Relaxed structures from a DFT study of the etch step (*Si)2SiF2 + HF(g) → (*Si)SiF3 + *SiH (HF breaking the Si-Si back bond; once the site has reacted with 1 F2) on Si(100)-(2×1), with one F on each dimer atom

They can include metastable forms and reference structures, such as a clean host or a free molecule. Learned potentials proposed many of the starting structures, and made any amorphous part.

A slab (F11H17Si56), relaxed in r2SCAN+rVV10 with the first 32 atoms held:
84
Lattice="10.8715 0 0 0 10.8715 0 0 0 25" pbc="T T F"
H 0.806 0.806 6.004
H 6.24 0.804 6
H 1.912 1.912 6.004
H 7.35 1.914 6
H 3.523 3.523 6.004
H 8.957 3.522 6
H 4.63 4.63 6.004
H 10.068 4.632 6
H 0.804 6.24 6
H 6.241 6.241 6.004
H 1.914 7.35 6
H 7.348 7.348 6.004
H 3.522 8.957 6
H 8.959 8.959 6.004
H 4.632 10.068 6
H 10.066 10.066 6.004
Si 0 0 6.927
Si 5.436 0 6.927
Si 2.718 2.718 6.927
Si 8.154 2.718 6.927
Si 0 5.436 6.927
Si 5.436 5.436 6.927
Si 2.718 8.154 6.927
Si 8.154 8.154 6.927
Si 4.077 1.359 8.286
Si 9.513 1.359 8.286
Si 1.359 4.077 8.286
Si 6.795 4.077 8.286
Si 4.077 6.795 8.286
Si 9.513 6.795 8.286
Si 1.359 9.513 8.286
Si 6.795 9.513 8.286
Si 8.137 0.015 9.646
Si 5.458 2.695 9.642
Si 10.866 2.734 9.64
Si 8.161 5.423 9.64
Si 2.692 5.459 9.644
Si 0.019 8.132 9.647
Si 5.423 8.159 9.639
Si 2.73 10.869 9.642
Si 4.075 4.076 10.922
Si 9.512 9.507 10.941
Si 1.376 1.384 10.963
Si 9.516 4.081 11.032
Si 6.784 6.783 10.959
Si 4.074 9.508 11.028
Si 6.797 1.357 11.068
Si 1.353 6.789 11.079
Si 0.009 0.005 12.258
Si 2.741 2.764 12.305
Si 5.414 5.403 12.281
Si 8.153 8.143 12.279
Si 8.182 2.73 12.428
Si 2.731 8.17 12.434
Si 5.426 10.844 12.425
Si 10.838 5.426 12.454
Si 9.559 1.298 13.718
Si 4.015 1.368 13.705
Si 6.786 4.141 13.709
Si 4.153 6.767 13.71
Si 6.848 9.468 13.728
Si 1.296 9.554 13.719
Si 1.37 4.027 13.752
Si 9.453 6.844 13.761
Si 2.216 0.467 14.932
Si 0.501 2.173 14.921
Si 5.941 7.673 14.939
Si 10.357 8.668 14.933
Si 8.66 10.365 14.925
Si 5.536 2.617 14.975
Si 2.562 5.624 15.004
Si 7.64 5.949 14.961
F 1.566 6.835 15.327
F 6.597 1.567 15.554
F 4.865 3.284 16.246
F 10.657 5.096 16.236
F 2.614 0.1 16.439
F 3.032 5.108 16.422
F 5.524 8.056 16.436
F 0.102 2.527 16.46
F 7.914 5.534 16.482
F 10.651 8.409 16.482
F 8.371 10.676 16.467
H 10.61 4.28 16.685

A slab (F11H17Si56), relaxed in r2SCAN+rVV10 with the first 32 atoms held:
84
Lattice="10.8715 0 0 0 10.8715 0 0 0 25" pbc="T T F"
H 0.806 0.806 6.004
H 6.24 0.804 6
H 1.912 1.912 6.004
H 7.35 1.914 6
H 3.523 3.523 6.004
H 8.957 3.522 6
H 4.63 4.63 6.004
H 10.068 4.632 6
H 0.804 6.24 6
H 6.241 6.241 6.004
H 1.914 7.35 6
H 7.348 7.348 6.004
H 3.522 8.957 6
H 8.959 8.959 6.004
H 4.632 10.068 6
H 10.066 10.066 6.004
Si 0 0 6.927
Si 5.436 0 6.927
Si 2.718 2.718 6.927
Si 8.154 2.718 6.927
Si 0 5.436 6.927
Si 5.436 5.436 6.927
Si 2.718 8.154 6.927
Si 8.154 8.154 6.927
Si 4.077 1.359 8.286
Si 9.513 1.359 8.286
Si 1.359 4.077 8.286
Si 6.795 4.077 8.286
Si 4.077 6.795 8.286
Si 9.513 6.795 8.286
Si 1.359 9.513 8.286
Si 6.795 9.513 8.286
Si 8.138 0.017 9.646
Si 5.459 2.696 9.642
Si 10.866 2.73 9.639
Si 8.156 5.423 9.642
Si 2.695 5.462 9.644
Si 0.021 8.135 9.647
Si 5.42 8.16 9.64
Si 2.73 10.864 9.64
Si 4.078 4.079 10.922
Si 9.518 9.514 10.941
Si 1.37 1.369 10.958
Si 9.516 4.08 11.028
Si 6.769 6.777 10.963
Si 4.072 9.509 11.032
Si 6.796 1.357 11.068
Si 1.364 6.801 11.079
Si 0.01 0.001 12.28
Si 2.751 2.739 12.28
Si 5.389 5.414 12.306
Si 8.149 8.145 12.257
Si 8.181 2.728 12.427
Si 10.854 5.423 12.433
Si 5.424 10.845 12.429
Si 2.728 8.188 12.455
Si 9.557 1.306 13.73
Si 4.011 1.37 13.71
Si 1.386 4 13.707
Si 6.784 4.14 13.706
Si 9.472 6.858 13.72
Si 6.856 9.467 13.716
Si 4.126 6.784 13.753
Si 1.31 9.572 13.761
Si 0.481 2.214 14.939
Si 7.686 5.939 14.934
Si 5.98 7.655 14.921
Si 10.357 8.669 14.933
Si 8.66 10.365 14.925
Si 2.204 0.513 14.962
Si 5.54 2.615 14.976
Si 2.531 5.587 15.003
F 1.321 6.582 15.333
F 6.593 1.55 15.542
F 3.056 8.362 16.234
F 4.883 3.277 16.257
F 0.098 2.634 16.437
F 3.052 5.107 16.416
F 8.055 5.541 16.44
F 2.619 0.235 16.483
F 5.627 8.061 16.459
F 10.619 8.373 16.482
F 8.348 10.65 16.468
H 3.87 8.424 16.686

A slab (F11H17Si56), relaxed in r2SCAN+rVV10 with the first 32 atoms held:
84
Lattice="10.8715 0 0 0 10.8715 0 0 0 25" pbc="T T F"
H 0.806 0.806 6.004
H 6.24 0.804 6
H 1.912 1.912 6.004
H 7.35 1.914 6
H 3.523 3.523 6.004
H 8.958 3.522 6
H 4.63 4.63 6.004
H 10.068 4.632 6
H 0.804 6.24 6
H 6.241 6.241 6.004
H 7.348 7.348 6.004
H 1.914 7.35 6
H 3.522 8.958 6
H 8.959 8.959 6.004
H 4.632 10.068 6
H 10.066 10.066 6.004
Si 0 0 6.927
Si 5.436 0 6.927
Si 2.718 2.718 6.927
Si 8.154 2.718 6.927
Si 0 5.436 6.927
Si 5.436 5.436 6.927
Si 2.718 8.154 6.927
Si 8.154 8.154 6.927
Si 4.077 1.359 8.286
Si 9.513 1.359 8.286
Si 1.359 4.077 8.286
Si 6.795 4.077 8.286
Si 4.077 6.795 8.286
Si 9.513 6.795 8.286
Si 1.359 9.513 8.286
Si 6.795 9.513 8.286
Si 8.135 0.018 9.643
Si 0 2.73 9.646
Si 5.449 2.695 9.643
Si 8.175 5.417 9.621
Si 2.695 5.455 9.644
Si 0.021 8.128 9.645
Si 5.417 8.169 9.636
Si 2.725 0.006 9.664
Si 4.089 4.093 10.933
Si 6.825 6.807 10.909
Si 9.528 9.522 10.929
Si 1.391 1.42 11.006
Si 9.502 4.064 11.024
Si 6.78 1.348 11.064
Si 1.343 6.771 11.077
Si 4.055 9.492 11.05
Si 5.485 5.434 12.219
Si 0.017 0.001 12.265
Si 8.158 8.167 12.257
Si 8.166 2.709 12.421
Si 2.769 2.813 12.371
Si 10.812 5.413 12.443
Si 5.407 10.844 12.435
Si 2.708 8.129 12.456
Si 9.502 1.243 13.706
Si 4.014 1.369 13.742
Si 6.789 4.142 13.686
Si 4.2 6.742 13.653
Si 9.436 6.849 13.731
Si 6.814 9.439 13.719
Si 1.291 9.534 13.733
Si 1.272 3.992 13.787
H 3.552 5.649 14.427
Si 2.19 0.461 14.936
Si 0.416 2.106 14.916
Si 7.647 5.937 14.949
Si 5.932 7.639 14.935
Si 10.334 8.659 14.93
Si 8.607 10.333 14.923
Si 5.453 2.73 14.991
F 1.804 6.819 15.548
Si 1.441 5.282 15.733
F 6.448 1.781 15.8
F 4.637 3.581 16.056
F 10.804 5.314 16.212
F 2.579 0.103 16.447
F 0.08 2.482 16.439
F 5.512 8.037 16.427
F 7.982 5.527 16.456
F 10.634 8.354 16.471
F 8.294 10.676 16.452
F 2.323 4.73 16.903
